Relaxed crystal structures

FePO4 (P63), relaxed in r2SCAN+U:
{"group": "P6_3", "cell": {"a": 5.196, "c": 9.045}, "sites": [["Fe", "2b", "1/3", "2/3", 0], ["P", "2b", "1/3", "2/3", 0.3732], ["O", "2b", "1/3", "2/3", 0.2047], ["O", "6c", 0.6247, 0.5879, 0.9301]]}

BaFe2O4 (C2), relaxed in r2SCAN+U:
{"group": "C2", "cell": {"a": 9.474, "b": 5.364, "c": 8.995, "beta": 92.69}, "sites": [["Ba", "4c", -0.0125, 0, 0.2592], ["Fe", "4c", 0.6648, -0.0308, 0.0509], ["Fe", "4c", 0.6668, 0.0252, 0.4463], ["O", "4c", 0.6624, 0.0959, 0.2439], ["O", "2a", 0, 0.2874, 0], ["O", "2b", 0, 0.6771, 0.5], ["O", "4c", 0.815, 0.7448, 0.0704], ["O", "4c", 0.8313, 0.1818, 0.5213]]}
